Relaxed point defects in Sr4Al6O13 (I-43m)

Each is one defect in a periodic cell, named by the atoms that it adds and removes. Nearby atoms may have rearranged, and its site needn't be the most stable one. Unless it was free, the lattice is the bulk crystal's, which may come from another functional.

Al in place of one O atom (Al25O51Sr16, charge +3), loosely relaxed in r2SCAN:
92
Lattice="-9.0639 -9.0639 0 -9.0639 0 -9.0639 0 -9.0639 -9.0639" pbc="T T T"
Sr -16.655 -16.811 -17.693
Sr -10.532 -10.488 -16.61
Al -15.417 -15.422 -15.242
Sr -12.025 -15.128 -15.011
O -14.392 -14.376 -14.29
O -10.639 -10.665 -14.019
Al -6.812 -8.933 -13.676
Al -9.052 -11.254 -13.563
Al -9.018 -6.832 -13.643
Al -11.307 -9.119 -13.517
O -7.938 -10.048 -13.007
O -10.159 -7.934 -12.964
O -5.846 -8.378 -12.356
O -8.397 -5.89 -12.335
O -9.368 -12.162 -12.097
O -12.221 -9.547 -12.076
Sr -11.75 -11.913 -11.936
Sr -6.041 -6.033 -11.9
Al -4.605 -9.089 -11.337
Al -9.06 -4.618 -11.326
Al -9.043 -13.651 -11.233
Al -13.681 -9.071 -11.225
Sr -10.733 -16.756 -10.668
Sr -16.867 -10.741 -10.711
O -10.609 -14.166 -10.626
Sr -7.756 -10.585 -10.537
Sr -10.584 -7.741 -10.499
O -14.373 -10.474 -10.437
O -5.264 -10.432 -10.423
O -4.056 -7.73 -10.378
O -10.403 -5.244 -10.401
O -7.684 -4.066 -10.387
O -13.085 -7.866 -10.103
O -7.901 -13.097 -10.04
O -12.159 -12.106 -9.579
O -6.015 -6.031 -9.503
Al -11.321 -13.59 -9.122
Al -13.641 -11.293 -9.071
Al -4.541 -11.335 -9.089
O -9.104 -9.114 -9.052
Al -11.309 -4.524 -9.073
Al -4.557 -6.82 -8.982
Al -6.817 -4.582 -8.96
Al -6.74 -13.632 -8.901
Al -13.591 -6.728 -8.921
O -3.228 -5.81 -8.485
O -5.77 -3.304 -8.406
O -5.817 -12.299 -8.334
O -12.244 -5.834 -8.343
O -10.173 -13.1 -7.907
O -3.883 -10.349 -7.801
O -13.073 -10.184 -7.85
O -10.36 -3.849 -7.765
Sr -10.58 -10.6 -7.693
Sr -7.543 -7.586 -7.663
O -7.73 -5.121 -7.582
O -5.059 -7.658 -7.548
O -7.427 -14.464 -7.384
O -14.393 -7.406 -7.379
Al -9.026 -13.713 -6.77
Al -4.444 -9.072 -6.752
Al -13.663 -9.002 -6.747
Al -9.069 -4.419 -6.727
Sr -3.178 -6.037 -6.043
Sr -5.975 -3.129 -6.001
O -8.46 -12.348 -5.871
Sr -6.087 -12.016 -5.947
O -0.679 -5.958 -5.886
O -8.422 -3.026 -5.877
O -5.95 -0.628 -5.91
O -5.744 -9.67 -5.767
O -3.061 -8.496 -5.846
O -12.306 -8.438 -5.844
O -9.702 -5.628 -5.64
O -10.49 -10.501 -5.172
O -7.697 -7.663 -5.19
Al -9.092 -11.363 -4.573
Al -11.337 -9.1 -4.546
Al -6.781 -9.002 -4.529
Al -9.016 -6.753 -4.486
O -4.512 -4.533 -4.526
O -7.735 -10.392 -4.044
O -10.378 -7.742 -4
O -5.892 -8.385 -3.14
Sr -5.932 -5.957 -3.098
O -8.379 -5.931 -3.058
O -0.53 -3.191 -3.142
Sr -3.027 -3.061 -3.115
O -3.182 -0.574 -3.145
O -3.254 -3.262 -0.683
O -5.931 -5.947 -0.555
O -0.147 -0.115 -0.25

Al in place of one O atom (Al25O51Sr16, charge -1, atomic moments summing to 0.6 μB), loosely relaxed in r2SCAN:
92
Lattice="-9.0639 -9.0639 0 -9.0639 0 -9.0639 0 -9.0639 -9.0639" pbc="T T T"
Sr -16.544 -16.543 -16.5
Sr -10.559 -10.558 -16.219
Sr -12.161 -14.984 -15.169
Sr -14.984 -12.149 -15.153
O -7.899 -7.903 -14.174
O -10.221 -10.22 -13.936
O -13.582 -13.583 -13.616
Al -8.985 -11.341 -13.494
Al -6.795 -9.09 -13.549
Al -11.34 -8.983 -13.489
Al -9.086 -6.799 -13.544
O -7.504 -10.59 -12.961
O -10.581 -7.511 -12.945
O -9.71 -12.254 -12.216
O -12.269 -9.718 -12.227
Sr -12.153 -12.155 -12.109
O -6.062 -8.398 -12.129
O -8.383 -6.057 -12.134
Sr -14.992 -15 -12.012
Al -4.596 -8.991 -11.364
Al -8.979 -4.592 -11.369
Al -9.054 -13.578 -11.303
Al -13.587 -9.065 -11.303
O -3.955 -7.555 -10.58
O -7.549 -3.949 -10.576
Sr -10.542 -16.574 -10.512
Sr -16.581 -10.537 -10.525
Sr -7.54 -10.447 -10.476
Sr -10.456 -7.528 -10.457
O -10.389 -14.175 -10.366
O -7.724 -12.905 -10.398
O -14.184 -10.404 -10.372
O -12.906 -7.748 -10.387
O -5.138 -10.227 -10.254
O -10.222 -5.126 -10.267
O -12.337 -12.339 -9.681
O -5.904 -5.904 -9.546
Al -6.748 -13.596 -9.132
Al -4.434 -11.276 -9.066
Al -13.59 -6.754 -9.133
Al -4.509 -6.834 -9.075
Al -6.835 -4.51 -9.07
Al -11.271 -4.431 -9.074
Al -11.344 -13.609 -9.029
Al -13.612 -11.348 -9.029
O -9.026 -9.025 -9.024
O -12.314 -5.725 -8.569
O -5.708 -12.337 -8.546
O -3.174 -5.919 -8.417
O -5.913 -3.183 -8.403
O -5.104 -7.874 -7.805
O -7.884 -5.114 -7.811
O -7.642 -14.134 -7.728
O -10.42 -12.956 -7.701
O -12.954 -10.406 -7.716
O -14.124 -7.626 -7.713
Sr -7.555 -7.561 -7.615
O -3.931 -10.607 -7.532
Sr -10.476 -10.471 -7.548
O -10.614 -3.933 -7.534
Al -9.012 -13.522 -6.823
Al -4.523 -9.146 -6.768
Al -13.519 -9.009 -6.823
Al -9.154 -4.529 -6.772
O -8.404 -12.082 -6.037
O -12.083 -8.407 -6.025
Sr -2.968 -6.04 -5.975
Sr -6.046 -2.969 -5.963
O -5.9 -9.701 -5.857
O -9.714 -5.9 -5.854
O -3.184 -8.514 -5.842
O -0.492 -5.791 -5.831
O -8.523 -3.188 -5.847
O -5.79 -0.493 -5.838
O -10.488 -10.489 -5.078
O -7.752 -7.748 -5.137
O -4.542 -4.545 -4.654
Al -9.056 -11.377 -4.564
Al -11.377 -9.061 -4.553
Al -6.826 -9.1 -4.51
Al -9.106 -6.825 -4.509
O -7.745 -10.447 -3.886
O -10.443 -7.753 -3.874
O -0.611 -3.585 -3.541
Sr -3.01 -3.023 -3.458
O -3.586 -0.627 -3.534
O -5.838 -8.456 -3.215
Sr -6.023 -6.02 -3.181
O -8.458 -5.829 -3.222
Al -1.585 -1.587 -1.121
O -3.026 -3.024 -0.78
O -5.869 -5.875 -0.746

Al in place of one O atom (Al25O51Sr16, charge -3), relaxed in r2SCAN:
92
Lattice="-9.0639 -9.0639 0 -9.0639 0 -9.0639 0 -9.0639 -9.0639" pbc="T T T"
Sr -16.451 -16.451 -16.457
Sr -10.744 -10.739 -16.472
Sr -12.118 -15.078 -15.06
Sr -15.078 -12.123 -15.058
O -10.433 -10.44 -14.121
O -7.691 -7.694 -14.112
O -13.597 -13.598 -13.61
Al -9.06 -11.341 -13.562
Al -11.337 -9.065 -13.57
Al -6.79 -9.071 -13.561
Al -9.072 -6.795 -13.565
O -7.7 -10.43 -12.973
O -10.429 -7.707 -12.973
O -9.683 -12.164 -12.162
O -12.178 -9.687 -12.183
O -5.957 -8.446 -12.169
O -8.454 -5.958 -12.174
Sr -15.07 -15.062 -12.142
Sr -12.135 -12.132 -12.136
Al -9.057 -13.561 -11.338
Al -13.56 -9.059 -11.339
Al -4.571 -9.081 -11.337
Al -9.078 -4.57 -11.337
Sr -10.729 -16.475 -10.724
Sr -16.472 -10.73 -10.725
Sr -7.62 -10.52 -10.521
O -5.167 -10.458 -10.455
Sr -10.514 -7.617 -10.521
O -10.42 -14.124 -10.427
O -7.689 -12.973 -10.438
O -14.12 -10.425 -10.428
O -12.964 -7.7 -10.43
O -4.011 -7.731 -10.408
O -10.444 -5.166 -10.438
O -7.712 -4.015 -10.424
O -12.197 -12.202 -9.697
O -5.931 -5.936 -9.704
Al -11.338 -13.571 -9.063
Al -6.791 -13.557 -9.069
Al -13.566 -11.341 -9.063
Al -4.578 -11.337 -9.074
O -9.069 -9.068 -9.066
Al -13.554 -6.795 -9.067
Al -4.568 -6.796 -9.059
Al -11.335 -4.575 -9.066
Al -6.789 -4.569 -9.064
O -3.279 -5.793 -8.457
O -5.783 -3.286 -8.456
O -5.968 -12.163 -8.439
O -12.164 -5.965 -8.437
O -7.705 -14.112 -7.704
O -10.435 -12.961 -7.706
O -12.962 -10.434 -7.708
O -4.022 -10.408 -7.722
O -14.111 -7.702 -7.697
O -5.18 -7.687 -7.696
O -7.691 -5.173 -7.706
O -10.421 -4.02 -7.701
Sr -10.513 -10.51 -7.603
Sr -7.63 -7.622 -7.598
Al -9.078 -13.562 -6.798
Al -13.558 -9.078 -6.797
Al -4.575 -9.05 -6.8
Al -9.05 -4.578 -6.798
O -8.454 -12.175 -5.96
O -5.956 -9.683 -5.96
O -12.166 -8.455 -5.965
O -9.674 -5.977 -5.979
Sr -3.059 -6.011 -6.002
Sr -6.013 -3.055 -6.003
O -3.293 -8.464 -5.781
O -0.609 -5.773 -5.775
O -8.46 -3.315 -5.758
O -5.761 -0.608 -5.765
O -10.408 -10.409 -5.159
O -7.719 -7.725 -5.154
Al -9.064 -11.338 -4.565
Al -11.335 -9.064 -4.567
Al -6.789 -9.068 -4.565
Al -9.066 -6.795 -4.571
O -4.533 -4.531 -4.517
O -7.67 -10.46 -4.015
O -10.46 -7.669 -4.015
O -5.755 -8.455 -3.311
O -8.462 -5.75 -3.322
O -0.608 -3.303 -3.304
O -3.303 -0.605 -3.307
Sr -6.024 -6.016 -3.034
Sr -3.049 -3.045 -3.028
O -5.747 -5.75 -0.595
O -3.308 -3.309 -0.584
Al -9.055 -9.079 -0.026

Al in place of one O atom (Al25O51Sr16, charge +2, atomic moments summing to 0.2 μB), loosely relaxed in r2SCAN:
92
Lattice="-9.0639 -9.0639 0 -9.0639 0 -9.0639 0 -9.0639 -9.0639" pbc="T T T"
Sr -16.447 -16.447 -16.453
Sr -10.511 -10.506 -16.482
Sr -12.261 -15.094 -15.093
Sr -15.095 -12.261 -15.091
O -10.36 -10.362 -14.139
O -7.598 -7.6 -14.047
O -13.613 -13.612 -13.613
Al -6.733 -9.063 -13.607
Al -9.062 -6.736 -13.607
Al -9.033 -11.3 -13.53
Al -11.298 -9.032 -13.533
O -7.682 -10.359 -12.945
O -10.356 -7.685 -12.942
O -5.604 -8.495 -12.406
O -8.496 -5.604 -12.41
Sr -15.094 -15.092 -12.262
O -12.158 -9.651 -12.158
Sr -12.122 -12.117 -12.123
O -9.651 -12.147 -12.145
Al -9.028 -13.53 -11.298
Al -4.443 -9.124 -11.3
Al -13.532 -9.029 -11.298
Al -9.12 -4.445 -11.3
Sr -10.514 -16.482 -10.502
Sr -16.478 -10.51 -10.505
Sr -7.663 -10.511 -10.515
Sr -10.51 -7.662 -10.512
O -10.349 -14.141 -10.352
O -7.674 -12.942 -10.364
O -14.139 -10.355 -10.357
O -5.179 -10.445 -10.445
O -3.842 -7.792 -10.369
O -12.939 -7.681 -10.359
O -10.435 -5.183 -10.438
O -7.785 -3.84 -10.375
O -5.911 -5.912 -9.752
O -12.161 -12.163 -9.657
Al -6.732 -13.604 -9.063
Al -4.441 -11.299 -9.123
Al -4.541 -6.798 -9.101
Al -13.601 -6.734 -9.062
Al -6.797 -4.54 -9.102
Al -11.295 -4.442 -9.122
Al -11.297 -13.533 -9.032
Al -13.532 -11.299 -9.032
O -9.032 -9.034 -9.035
O -5.599 -12.407 -8.493
O -3.216 -5.815 -8.513
O -12.403 -5.602 -8.495
O -5.814 -3.217 -8.511
O -3.84 -10.367 -7.792
O -10.371 -3.838 -7.785
O -10.362 -12.938 -7.681
Sr -10.509 -10.507 -7.659
O -12.938 -10.36 -7.685
O -5.105 -7.705 -7.705
O -7.706 -5.104 -7.708
O -7.601 -14.04 -7.602
O -14.038 -7.599 -7.597
Sr -7.584 -7.581 -7.579
Al -4.54 -9.1 -6.798
Al -9.101 -4.544 -6.798
Al -9.065 -13.603 -6.735
Al -13.6 -9.065 -6.735
Sr -3.143 -6.118 -6.119
Sr -6.121 -3.142 -6.118
O -0.618 -6.003 -6.005
O -5.997 -0.621 -6.002
O -5.912 -9.752 -5.913
O -9.75 -5.926 -5.926
O -3.218 -8.511 -5.813
O -8.512 -3.229 -5.804
O -8.496 -12.408 -5.602
O -12.401 -8.497 -5.605
O -10.43 -10.433 -5.181
O -7.708 -7.71 -5.103
O -4.697 -4.694 -4.694
Al -6.796 -9.102 -4.539
Al -9.102 -6.798 -4.543
Al -9.117 -11.298 -4.443
Al -11.294 -9.119 -4.442
O -7.779 -10.377 -3.837
O -10.375 -7.78 -3.836
Sr -3.395 -3.385 -3.385
O -5.81 -8.507 -3.22
O -8.511 -5.803 -3.23
Sr -6.12 -6.116 -3.14
O -0.876 -2.942 -2.942
O -2.938 -0.875 -2.941
Al -1.695 -1.701 -1.703
O -2.936 -2.939 -0.876
O -6.001 -6.004 -0.616

Al in place of one O atom (Al25O51Sr16, charge +4, atomic moments summing to 0.3 μB), loosely relaxed in r2SCAN:
92
Lattice="-9.0639 -9.0639 0 -9.0639 0 -9.0639 0 -9.0639 -9.0639" pbc="T T T"
Sr -10.499 -10.366 -16.619
Al -15.353 -15.382 -15.485
O -14.417 -14.428 -14.382
O -10.597 -10.655 -13.995
Al -9.005 -11.239 -13.552
Al -9.29 -6.803 -13.556
Al -11.394 -9.172 -13.491
Al -6.729 -9.029 -13.523
O -7.991 -9.971 -12.907
O -10.355 -7.922 -12.845
O -5.813 -8.322 -12.276
O -8.429 -5.978 -12.343
O -12.417 -9.7 -12.158
O -9.294 -12.196 -12.118
Sr -11.678 -12.006 -12
Sr -6.068 -5.977 -11.922
Al -4.562 -9.09 -11.286
Al -9.062 -4.672 -11.348
Al -9.055 -13.663 -11.198
Al -13.722 -9.074 -11.198
O -10.671 -14.084 -10.655
Sr -16.99 -10.893 -10.713
Sr -10.656 -16.69 -10.64
O -7.632 -4.183 -10.47
Sr -7.756 -10.611 -10.439
O -5.249 -10.445 -10.412
Sr -10.534 -7.717 -10.364
O -10.377 -5.234 -10.37
O -3.959 -7.791 -10.297
O -14.579 -10.257 -10.211
O -13.037 -7.882 -10.1
O -7.914 -13.1 -10.023
O -12.235 -12.043 -9.648
Sr -16.19 -7.987 -9.466
O -6.065 -6.152 -9.519
Al -11.392 -13.527 -9.147
Al -13.719 -11.287 -9.065
Al -4.529 -11.336 -9.064
O -9.1 -9.138 -8.97
Al -4.566 -6.846 -8.976
Al -13.482 -6.665 -8.966
Al -6.84 -4.681 -8.983
Al -11.248 -4.483 -9.029
Al -6.714 -13.625 -8.934
O -3.314 -5.732 -8.516
O -5.804 -3.383 -8.481
O -5.833 -12.278 -8.327
O -12.128 -5.849 -8.311
O -10.229 -13.101 -7.914
Sr -10.62 -10.605 -7.656
O -3.907 -10.359 -7.75
O -13.163 -10.323 -7.72
O -10.304 -3.768 -7.736
Sr -7.524 -7.616 -7.607
O -7.774 -5.163 -7.603
O -7.437 -14.484 -7.464
O -5.033 -7.627 -7.494
O -14.383 -7.423 -7.503
Al -9.038 -13.742 -6.825
Al -13.676 -8.989 -6.761
Al -4.443 -9.061 -6.715
Al -9.023 -4.365 -6.689
Sr -3.221 -6.028 -6.11
Sr -5.865 -3.056 -6.096
Sr -6.089 -11.964 -5.955
O -8.464 -12.383 -5.899
O -3.026 -8.5 -5.861
O -12.286 -8.444 -5.903
Sr -11.952 -6.077 -5.901
O -0.696 -5.979 -5.901
O -8.309 -2.98 -5.858
O -5.967 -0.533 -5.864
O -5.726 -9.608 -5.673
O -9.658 -5.515 -5.524
O -10.478 -10.498 -5.16
O -7.687 -7.615 -5.112
Al -9.091 -11.393 -4.597
Al -11.351 -9.099 -4.562
O -4.504 -4.496 -4.581
Al -6.81 -8.983 -4.449
Al -9.033 -6.731 -4.425
O -7.742 -10.415 -4.036
O -10.437 -7.7 -4.032
Sr -5.962 -5.87 -3.212
O -0.522 -3.251 -3.173
O -3.213 -0.592 -3.185
Sr -3.034 -3.061 -3.097
O -6.022 -8.338 -2.982
O -8.431 -6.05 -2.895
O -5.762 -5.816 -0.639
O -3.234 -3.26 -0.647
O -9.12 -9.159 -0.343

Al in place of one O atom (Al25O51Sr16, charge -2, atomic moments summing to 0.3 μB), loosely relaxed in r2SCAN:
92
Lattice="-9.0639 -9.0639 0 -9.0639 0 -9.0639 0 -9.0639 -9.0639" pbc="T T T"
Sr -16.478 -16.472 -16.575
Sr -10.731 -10.721 -16.578
Sr -12.101 -15.105 -14.977
Sr -15.092 -12.097 -14.977
O -10.602 -10.61 -14.176
O -7.524 -7.528 -14.17
O -13.598 -13.601 -13.568
Al -9.11 -11.322 -13.601
Al -11.316 -9.116 -13.609
Al -6.809 -9.021 -13.6
Al -9.02 -6.816 -13.607
O -7.901 -10.23 -13.02
O -10.228 -7.906 -13.024
Sr -15.114 -15.107 -12.181
O -9.631 -12.151 -12.164
Sr -12.089 -12.085 -12.179
O -12.158 -9.632 -12.178
O -5.972 -8.5 -12.167
O -8.505 -5.974 -12.176
Al -8.98 -13.527 -11.327
Al -4.602 -9.157 -11.326
Al -13.528 -8.984 -11.329
Al -9.155 -4.607 -11.327
Sr -10.869 -16.327 -10.703
Sr -16.334 -10.873 -10.701
Sr -7.67 -10.468 -10.611
Sr -10.462 -7.674 -10.614
O -7.587 -12.929 -10.466
O -5.204 -10.554 -10.472
O -10.542 -5.21 -10.458
O -14.065 -10.307 -10.356
O -12.919 -7.613 -10.44
O -10.28 -14.066 -10.327
O -4.067 -7.855 -10.325
O -7.845 -4.077 -10.335
O -12.123 -12.13 -9.732
O -6.002 -6.009 -9.732
Al -11.32 -13.514 -9.064
Al -13.516 -11.329 -9.075
Al -4.615 -6.81 -9.064
Al -6.807 -4.623 -9.067
Al -6.786 -13.557 -9.048
Al -4.577 -11.343 -9.047
O -9.064 -9.067 -9.048
Al -13.552 -6.79 -9.038
Al -11.339 -4.575 -9.041
O -3.295 -5.77 -8.612
O -5.769 -3.303 -8.614
O -5.866 -12.266 -8.336
O -12.264 -5.861 -8.33
O -7.827 -14.124 -7.78
O -4.015 -10.305 -7.774
O -14.124 -7.808 -7.751
O -10.304 -4.005 -7.769
O -10.55 -12.969 -7.603
O -12.983 -10.546 -7.618
O -5.152 -7.566 -7.593
O -7.576 -5.157 -7.603
Sr -10.512 -10.494 -7.544
Sr -7.63 -7.631 -7.533
Al -9.133 -13.574 -6.783
Al -13.574 -9.134 -6.781
Al -4.559 -8.993 -6.783
Al -8.995 -4.562 -6.781
Sr -3.095 -5.982 -6.116
Sr -5.979 -3.093 -6.119
O -9.646 -5.943 -5.954
O -8.476 -12.214 -5.931
O -5.932 -9.642 -5.944
O -12.191 -8.495 -5.949
O -3.256 -8.427 -5.779
O -0.646 -5.811 -5.778
O -8.42 -3.274 -5.762
O -5.799 -0.649 -5.765
O -10.287 -10.295 -5.109
O -7.833 -7.833 -5.099
O -4.536 -4.535 -4.554
Al -9.029 -11.342 -4.528
Al -6.789 -9.097 -4.526
Al -11.336 -9.036 -4.531
Al -9.102 -6.793 -4.532
O -7.544 -10.583 -4.004
O -10.59 -7.545 -4.01
O -5.753 -8.433 -3.295
O -8.449 -5.755 -3.299
O -0.629 -3.305 -3.287
O -3.306 -0.629 -3.294
Sr -6.003 -5.988 -3.026
Sr -3.082 -3.079 -3.019
O -5.828 -5.835 -0.549
O -3.224 -3.226 -0.54
Al -9.065 -9.056 -0.262

Al in place of one Sr atom (Al25O52Sr15, charge +1), loosely relaxed in r2SCAN:
92
Lattice="-9.0639 -9.0639 0 -9.0639 0 -9.0639 0 -9.0639 -9.0639" pbc="T T T"
O -17.527 -17.527 -17.513
Al -16.514 -16.498 -16.499
Sr -10.508 -10.495 -16.532
Sr -12.117 -14.953 -14.962
Sr -14.967 -12.105 -14.961
O -7.669 -7.659 -14.634
O -10.54 -10.515 -14.181
Al -6.812 -8.991 -13.691
Al -9.001 -6.796 -13.694
Al -9.092 -11.286 -13.579
Al -11.303 -9.063 -13.583
O -13.528 -13.516 -13.499
O -7.865 -10.196 -13.003
O -10.209 -7.841 -13.005
O -8.351 -5.866 -12.351
O -5.89 -8.338 -12.346
O -9.607 -12.178 -12.178
O -12.184 -9.57 -12.172
Sr -14.98 -14.966 -12.102
Sr -12.095 -12.059 -12.067
Al -4.594 -9.06 -11.369
Al -9.082 -4.577 -11.369
Al -9.091 -13.578 -11.285
Al -13.594 -9.073 -11.286
Sr -10.496 -16.539 -10.487
O -10.541 -14.181 -10.516
Sr -16.541 -10.475 -10.482
O -14.181 -10.545 -10.545
Sr -7.719 -10.54 -10.545
Sr -10.562 -7.716 -10.546
O -5.243 -10.385 -10.386
O -3.899 -7.745 -10.41
O -10.402 -5.237 -10.385
O -7.78 -3.872 -10.4
O -7.865 -13 -10.195
O -13.024 -7.857 -10.183
O -5.841 -5.816 -9.677
O -12.184 -12.173 -9.574
Al -11.302 -13.581 -9.064
Al -4.593 -11.37 -9.062
Al -13.594 -11.286 -9.074
O -9.087 -9.073 -9.064
Al -4.524 -6.796 -9.068
Al -11.385 -4.581 -9.064
Al -6.818 -4.498 -9.069
Al -6.812 -13.692 -8.992
Al -13.71 -6.797 -8.987
O -3.171 -5.862 -8.453
O -5.886 -3.137 -8.462
O -5.891 -12.344 -8.339
O -12.365 -5.872 -8.336
O -13.025 -10.183 -7.857
O -10.208 -13.004 -7.842
O -10.423 -3.887 -7.752
O -7.668 -14.633 -7.657
Sr -10.57 -10.549 -7.711
O -3.901 -10.407 -7.748
O -5.149 -7.712 -7.712
O -7.717 -5.119 -7.702
O -14.651 -7.65 -7.65
Sr -7.625 -7.599 -7.601
Al -9.001 -13.693 -6.796
Al -4.523 -9.066 -6.796
Al -13.709 -8.986 -6.797
Al -9.083 -4.504 -6.797
Sr -3.134 -5.999 -6.006
Sr -6.025 -3.126 -6.007
O -8.349 -12.35 -5.867
O -3.171 -8.447 -5.861
O -12.365 -8.332 -5.872
O -8.477 -3.146 -5.865
O -5.843 -9.675 -5.818
O -9.686 -5.829 -5.828
O -0.73 -5.819 -5.819
O -5.819 -0.722 -5.804
O -10.4 -10.382 -5.238
O -7.718 -7.702 -5.121
Al -9.083 -11.37 -4.578
Al -11.385 -9.062 -4.582
O -4.585 -4.568 -4.557
Al -6.817 -9.068 -4.498
Al -9.083 -6.798 -4.503
O -7.778 -10.401 -3.875
O -10.426 -7.749 -3.886
O -0.691 -3.273 -3.273
O -3.284 -0.66 -3.269
O -5.885 -8.46 -3.138
Sr -6.034 -6.011 -3.122
O -8.48 -5.864 -3.146
Sr -3.136 -3.105 -3.109
O -5.818 -5.803 -0.724
O -3.284 -3.27 -0.664
